Relaxed point defects in CuZn10Al4Ga3TaV5N24 (P1)

Each is one defect in a periodic cell, named by the atoms that it adds and removes. Nearby atoms may have rearranged, and its site needn't be the most stable one. Unless it was free, the lattice is the bulk crystal's, which may come from another functional.

Li in place of one Zn atom (Al8Cu2Ga6LiN48Ta2V10Zn19, charge +1), loosely relaxed in r2SCAN:
96
Lattice="-8.4259 -0.0109 5.1732 8.4576 -0.0246 5.1688 2.3103 12.5063 -0.0023" pbc="T T T"
N -1.825 3.927 1.819
N 1.765 7.993 1.815
N -1.411 7.112 1.879
N -0.712 10.26 1.87
N -2.508 0.938 2.043
N 0.631 2.04 2.027
N 3.513 2.879 1.957
N 1.328 4.969 2.042
N 4.201 6.226 2.04
N 4.893 9.161 2.036
N 2.288 11.293 2.07
Al 4.227 1.214 2.533
Zn 1.294 0.201 2.586
Ga -1.219 2.284 2.598
V 1.814 3.304 2.592
Zn 4.813 4.376 2.597
Zn -0.625 5.36 2.579
Al 2.41 6.412 2.593
V 5.421 7.471 2.588
Zn -0.06 8.478 2.592
Zn 2.953 9.479 2.601
Al 5.969 10.599 2.565
Ta 0.386 11.662 2.584
N -1.98 11.046 4.327
N -0.558 11.413 4.322
N 4.089 1.154 4.429
N 1.888 3.3 4.385
N -2.874 7.452 4.397
N 5.538 7.483 4.394
N -4.406 1.263 4.468
N 7.22 2.391 4.517
N -6.07 6.532 4.479
N 2.395 6.511 4.474
N 5.885 10.736 4.463
N 9.141 11.614 4.521
N -7.029 0.017 4.649
N 1.343 0.128 4.628
N -1.263 2.293 4.552
N -3.542 4.27 4.606
N 4.889 4.257 4.612
N -0.746 5.269 4.609
N 7.685 5.337 4.616
N 0.071 8.211 4.597
N 8.481 8.314 4.623
N -5.578 9.459 4.642
N 2.808 9.47 4.613
Cu -2.258 0.614 5.049
Zn 7.805 10.19 5.048
Ga 3.634 2.915 5.148
V 5.398 12.328 5.131
V -2.979 12.396 5.149
Cu 6.03 0.864 5.177
Zn -7.829 1.896 5.161
Zn 0.609 1.927 5.192
Ga -4.835 2.993 5.182
V -1.829 3.915 5.175
V 6.617 3.949 5.175
Zn -7.291 5.047 5.181
Zn 1.185 5.03 5.166
Zn -4.216 6.075 5.174
Zn 4.237 6.089 5.175
Al -1.22 6.995 5.158
Al 7.2 7.057 5.163
V -6.693 8.082 5.183
V 1.744 8.058 5.176
Zn 4.764 9.174 5.182
Ga 2.546 11.23 5.246
Zn -3.791 8.942 5.27
Ga -6.041 11.238 5.291
Li -0.695 9.835 5.407
N -1.817 3.916 6.973
N -1.393 7.072 7.041
N 1.773 7.974 6.994
N -2.942 12.289 7.017
N 5.479 12.292 6.998
N 3.511 2.869 7.108
N 2.346 11.265 7.114
N -2.437 0.89 7.174
N 0.65 2.02 7.227
N 1.337 4.955 7.207
N 4.219 6.216 7.221
N 4.905 9.165 7.242
N -0.694 10.251 7.323
Al 6.034 10.589 7.641
Al 4.187 1.224 7.731
Zn 4.83 4.355 7.742
Zn 1.309 0.175 7.785
Ga -1.213 2.266 7.756
V 1.824 3.298 7.766
Zn -0.606 5.337 7.769
Al 2.424 6.398 7.759
V 5.434 7.469 7.753
Zn -0.041 8.417 7.761
Zn 2.968 9.446 7.775
Ta 0.538 11.633 7.781
N 1.889 3.305 9.564

Li in place of one Zn atom (Al8Cu2Ga6LiN48Ta2V10Zn19, atomic moments summing to 0.8 μB), loosely relaxed in r2SCAN:
96
Lattice="-8.4259 -0.0109 5.1732 8.4576 -0.0246 5.1688 2.3103 12.5063 -0.0023" pbc="T T T"
N -1.818 3.918 1.825
N 1.774 7.99 1.807
N -1.402 7.113 1.879
N -0.683 10.271 1.925
N 0.638 2.038 2.033
N 3.516 2.876 1.955
N 1.333 4.969 2.042
N 4.208 6.221 2.038
N 4.899 9.155 2.028
N 2.302 11.279 2.028
N -2.476 0.903 2.087
Al 4.224 1.206 2.54
Zn 1.297 0.18 2.592
Ga -1.211 2.275 2.614
V 1.819 3.302 2.592
Zn 4.817 4.373 2.599
Zn -0.621 5.36 2.58
Al 2.418 6.413 2.592
V 5.427 7.472 2.585
Zn -0.047 8.482 2.604
Zn 2.957 9.481 2.606
Al 5.972 10.595 2.571
Ta 0.438 11.647 2.707
N -2.09 11.017 4.33
N 4.104 1.155 4.432
N 1.895 3.3 4.385
N -2.867 7.464 4.397
N 5.544 7.49 4.39
N -0.655 11.386 4.405
N -4.416 1.259 4.464
N 7.223 2.397 4.521
N -6.065 6.53 4.475
N 2.406 6.502 4.469
N 5.899 10.724 4.466
N 9.129 11.625 4.497
N -7.058 0.035 4.629
N 1.375 0.124 4.629
N -1.257 2.312 4.567
N -3.541 4.272 4.609
N 4.893 4.257 4.616
N -0.74 5.275 4.61
N 7.688 5.345 4.621
N 0.08 8.21 4.601
N 8.485 8.33 4.634
N -5.576 9.459 4.616
N 2.802 9.463 4.621
Cu -2.278 0.606 5.087
Ga 3.643 2.904 5.147
Zn 7.814 10.222 5.094
Ga 2.301 11.315 5.091
V 5.394 12.322 5.129
V -3.016 12.396 5.142
Cu 6.035 0.873 5.205
Zn -7.828 1.891 5.163
Zn 0.621 1.908 5.187
Ga -4.83 2.984 5.177
V -1.824 3.924 5.182
V 6.622 3.95 5.179
Zn 1.195 5.033 5.164
Zn -7.285 5.051 5.18
Zn -4.207 6.085 5.171
Zn 4.245 6.096 5.171
Al -1.212 7 5.159
Al 7.205 7.07 5.164
V -6.682 8.089 5.175
V 1.762 8.061 5.173
Zn -3.77 8.992 5.245
Zn 4.737 9.201 5.17
Ga -6.06 11.241 5.268
Li -0.717 9.809 5.418
N -1.809 3.92 6.983
N -1.384 7.072 7.042
N 1.782 7.969 6.997
N 2.325 11.266 7.048
N -2.943 12.283 7.017
N 5.483 12.288 6.996
N 3.526 2.855 7.11
N -2.439 0.901 7.183
N 0.656 2.022 7.226
N 1.349 4.951 7.207
N 4.228 6.212 7.221
N 4.917 9.158 7.231
N -0.699 10.237 7.32
Al 6.038 10.588 7.638
Zn 1.296 0.141 7.742
Al 4.203 1.201 7.734
Zn 4.833 4.35 7.745
Zn 2.966 9.474 7.725
Ga -1.208 2.264 7.76
V 1.834 3.29 7.765
Zn -0.596 5.34 7.771
Al 2.433 6.399 7.757
V 5.441 7.472 7.752
Zn -0.028 8.421 7.769
Ta 0.541 11.629 7.755
N 1.89 3.307 9.563

Li in place of one Zn atom (Al16Cu4Ga12LiN96Ta4V20Zn39, charge -1), loosely relaxed in r2SCAN:
192
Lattice="-8.4101 -0.0286 10.3442 -8.4735 0.0424 -10.3397 6.1315 -12.5131 0.0001" pbc="T T T"
N -4.173 -8.528 -8.526
N -8.444 -1.199 -8.391
N -1.719 -10.436 -8.292
N -6.596 -6.254 -8.304
N -5.895 -3.326 -8.312
Zn -5.987 -8.109 -7.764
Zn -2.969 -7.104 -7.754
V -5.376 -4.999 -7.768
Zn -7.831 -3.014 -7.766
Zn -1.06 -12.297 -7.748
Ga -3.575 -10.167 -7.737
N -0.456 -9.178 -5.96
N -5.247 -5.007 -5.963
N -8.431 -5.948 -5.873
N -4.869 -1.757 -5.885
N -3.57 -10.064 -5.801
N -10.142 -0.86 -5.829
N -1 -12.394 -5.705
N -5.913 -8.216 -5.736
N -3.094 -7.124 -5.727
N -7.938 -3.043 -5.726
Zn -1.741 -10.582 -5.163
Ga -7.154 -9.566 -5.187
V -4.176 -8.506 -5.166
Zn -1.18 -7.45 -5.174
Zn -6.565 -6.377 -5.179
Al -3.586 -5.403 -5.181
V -9.039 -4.385 -5.173
Zn -6.012 -3.307 -5.175
Zn -11.443 -2.254 -5.183
Ga -8.4 -1.243 -5.159
V -5.402 -0.173 -5.198
Cu -4.774 -11.591 -5.142
N -4.158 -8.547 -3.356
N -9.018 -4.49 -3.359
N -0.575 -4.502 -3.366
N -3.733 -5.38 -3.298
N -13.746 -0.2 -3.325
N -5.305 -0.203 -3.337
N -7.262 -9.638 -3.225
N 1.179 -9.64 -3.23
N -8.437 -1.207 -3.224
N -4.787 -11.561 -3.086
N -1.703 -10.453 -3.126
N -9.444 -7.522 -3.133
N -1.006 -7.53 -3.14
N -6.584 -6.27 -3.136
N -5.883 -3.339 -3.144
N -11.495 -2.194 -3.135
N -3.057 -2.202 -3.104
Zn -1.039 -12.307 -2.565
Al -6.566 -11.292 -2.615
Al 1.879 -11.296 -2.618
Ga -3.552 -10.182 -2.564
V -8.954 -9.187 -2.577
V -0.513 -9.193 -2.582
Zn -5.971 -8.121 -2.591
Zn -2.953 -7.118 -2.58
Al -8.368 -6.07 -2.592
Al 0.072 -6.082 -2.587
V -5.361 -5.012 -2.597
Zn -10.837 -4.022 -2.58
Zn -7.806 -3.021 -2.585
Al -13.255 -1.902 -2.607
Al -4.814 -1.902 -2.589
Ta -10.235 -0.83 -2.574
Zn -2.392 -4.016 -2.545
Ta -1.786 -0.829 -2.55
N -8.883 -9.189 -0.784
N -0.443 -9.191 -0.791
N -13.669 -5.018 -0.796
N -5.227 -5.019 -0.794
N -6.701 -11.346 -0.721
N 1.736 -11.348 -0.734
N -8.416 -5.96 -0.706
N 0.046 -5.989 -0.71
N -13.296 -1.769 -0.716
N -4.929 -1.738 -0.721
N -10.132 -0.889 -0.663
N -1.666 -0.863 -0.665
N -3.56 -10.086 -0.629
N -5.901 -8.229 -0.566
N 2.548 -8.242 -0.568
N -3.084 -7.153 -0.555
N -11.516 -7.136 -0.557
N -7.926 -3.058 -0.551
N 0.527 -3.067 -0.56
N -9.419 -12.407 -0.521
N -1.013 -12.392 -0.529
N -2.264 -4.196 -0.546
N -10.751 -4.129 -0.542
Cu -4.758 -11.613 0.032
Cu 3.678 -11.644 0.027
Zn -10.17 -10.598 0.011
Zn -1.728 -10.591 0.013
Ga -7.139 -9.58 -0.017
Ga 1.303 -9.593 -0.023
V -12.6 -8.517 0.008
V -4.164 -8.526 0.006
Zn -9.605 -7.46 -0.002
Zn -1.162 -7.459 -0.008
Zn -6.546 -6.387 -0.012
Zn 1.893 -6.402 -0.012
Al -12.01 -5.416 -0.015
Al -3.558 -5.418 -0.015
V -9.021 -4.4 0.002
V -0.579 -4.42 -0.001
Zn -14.444 -3.32 -0.005
Zn -5.978 -3.31 -0.004
Zn -11.433 -2.279 0.004
Li -2.981 -2.271 -0.003
Ga -8.377 -1.255 0.015
Ga 0.05 -1.283 0.017
V -13.826 -0.186 -0.024
V -5.397 -0.187 -0.029
N -4.144 -8.565 1.817
N -9.002 -4.507 1.814
N -0.561 -4.526 1.819
N -13.726 -0.22 1.846
N -5.295 -0.226 1.85
N -7.246 -9.656 1.944
N 1.191 -9.661 1.942
N -12.157 -5.394 1.87
N -3.721 -5.402 1.87
N -8.425 -1.226 1.949
N -9.429 -7.541 2.036
N -0.989 -7.549 2.035
N -6.571 -6.288 2.031
N -5.865 -3.356 2.031
N -11.477 -2.212 2.041
N -4.77 -11.58 2.086
N 3.663 -11.578 2.081
N -1.689 -10.468 2.053
N -3.025 -2.204 2.068
Al 1.885 -11.321 2.549
Zn -1.021 -12.326 2.597
Al -6.55 -11.31 2.556
Ga -3.538 -10.198 2.608
V -8.939 -9.207 2.592
V -0.498 -9.211 2.592
Zn -5.957 -8.137 2.578
Zn -2.937 -7.136 2.585
Al -8.354 -6.089 2.58
Al 0.088 -6.097 2.579
V -5.346 -5.031 2.57
Zn -10.821 -4.04 2.601
Zn -2.376 -4.02 2.561
Zn -7.787 -3.038 2.584
Al -13.237 -1.92 2.569
Al -4.777 -1.92 2.552
Ta -1.782 -0.852 2.586
Ta -10.218 -0.848 2.606
N -6.688 -11.364 4.448
N 1.751 -11.374 4.448
N -0.425 -9.213 4.387
N -5.217 -5.042 4.376
N -3.539 -10.103 4.543
N -8.401 -5.982 4.464
N -4.852 -1.79 4.458
N -10.115 -0.909 4.517
N -0.978 -12.429 4.641
N -5.882 -8.25 4.604
N -3.062 -7.163 4.613
N -2.291 -4.157 4.626
N -10.738 -4.144 4.635
N -7.91 -3.076 4.617
Al -3.553 -5.439 5.15
V -5.376 -0.21 5.144
Cu -4.741 -11.628 5.204
Zn -1.71 -10.616 5.184
Ga -7.122 -9.598 5.156
V -4.144 -8.542 5.176
Zn -1.148 -7.486 5.168
Zn -6.534 -6.41 5.16
V -9.006 -4.421 5.173
Zn -5.981 -3.343 5.163
Zn -11.417 -2.296 5.208
Ga -8.365 -1.281 5.203
N -4.124 -8.583 6.985
N -3.701 -5.419 7.035
N -8.4 -1.246 7.125
N -1.67 -10.489 7.224
N -6.551 -6.305 7.201
N -5.852 -3.378 7.197
N -4.755 -11.594 7.252
V -5.329 -5.051 7.741
Zn -1.011 -12.348 7.778
Ga -3.526 -10.221 7.782
Zn -5.938 -8.157 7.752
Zn -2.921 -7.157 7.758
Zn -7.78 -3.059 7.764
N -3.524 -10.118 9.716
